Relaxed structures: Pnma Ni2Ge(101) on I41/amd Zr9S2(101)

3 cells of Ni2Ge(101) on 1 of Zr9S2(101), with [1-1-1] along [010]; the film is strained by +4.3% and +1.5% in the plane and −3.5% along its normal. The learned potential PET-MAD placed the film on the substrate, for up to three pairs of terminations. DFT then relaxed up to 6 Å on each side of the interface, with the rest of the substrate held and the rest of the film rigid, and the same atoms of each slab alone.

The slab of I41/amd Zr9S2(101) alone (16 S and 72 Zr atoms), relaxed in r2SCAN+rVV10:
88
Lattice="9.7849 0 0 4.8924 10.77 0 0 0 30.24" pbc="T T F"
Zr 3.502 7.364 6.908
Zr 6.29 7.367 6.909
Zr 4.89 10.245 6.857
Zr 9.787 5.54 7.371
Zr 2.532 1.271 7.839
Zr 7.251 1.271 7.846
S 7.112 9.521 8.077
S 12.452 9.518 8.069
Zr 2.506 4.438 8.212
Zr 7.285 4.438 8.21
Zr 9.784 9.847 8.395
Zr 9.788 2.403 8.757
Zr 4.893 2.104 9.219
Zr 4.895 6.026 9.318
Zr 7.977 7.347 9.268
Zr 11.587 7.346 9.264
Zr 4.892 8.968 9.452
Zr 9.787 4.923 10.341
Zr 7.595 10.335 10.571
Zr 11.972 10.334 10.568
S 2.695 5.335 10.685
S 7.091 5.33 10.684
Zr 7.418 2.748 10.851
Zr 2.368 2.753 10.856
Zr 9.784 8.422 11.486
Zr 4.895 4.381 11.96
Zr 6.327 7.633 11.981
Zr 13.237 7.635 11.98
Zr 4.892 1.111 12.187
Zr 4.892 10.42 12.402
S 2.23 1.038 12.798
S 7.555 1.038 12.798
Zr 9.785 2.664 12.863
Zr 8.106 5.383 13.086
Zr 11.464 5.383 13.086
Zr 8.039 9.573 13.695
Zr 11.53 9.573 13.695
Zr 3.214 2.993 14.305
Zr 6.571 2.993 14.305
Zr 4.892 5.712 14.528
S 7.123 7.338 14.593
S 12.447 7.338 14.593
Zr 4.892 8.727 14.989
Zr 9.785 7.265 15.204
Zr 1.434 0.787 15.43
Zr 8.351 0.787 15.43
Zr 9.785 3.967 15.418
Zr 4.892 0.074 15.793
Zr 7.339 5.618 16.499
Zr 12.231 5.618 16.499
S 2.23 3.064 16.772
S 7.555 3.064 16.772
Zr 7.634 8.853 16.809
Zr 11.936 8.853 16.809
Zr 4.892 3.602 17.072
Zr 4.892 6.571 17.972
Zr 4.892 10.252 17.98
Zr 3.147 1.026 18.054
Zr 6.638 1.026 18.054
Zr 9.785 2.569 18.128
Zr 9.785 6.251 18.136
Zr 9.781 9.266 19.168
Zr 2.753 3.938 19.28
Zr 7.029 3.937 19.28
S 7.133 9.76 19.356
S 12.431 9.761 19.355
Zr 7.397 7.183 19.637
Zr 12.168 7.187 19.633
Zr 4.89 1.965 20.385
Zr 1.521 1.255 20.732
Zr 8.261 1.261 20.731
Zr 4.889 8.771 20.651
Zr 4.891 5.537 20.817
Zr 9.782 4.088 20.936
S 7.507 5.429 21.458
S 12.058 5.435 21.452
Zr 9.786 7.132 21.787
Zr 7.928 9.601 21.879
Zr 11.636 9.603 21.878
Zr 3.107 3.311 22.505
Zr 6.662 3.301 22.506
Zr 3.33 7.324 22.882
Zr 6.45 7.325 22.88
Zr 4.892 0.89 23.126
Zr 4.888 10.124 23.19
Zr 9.789 2.354 23.291
S 2.19 0.95 23.376
S 7.595 0.954 23.379
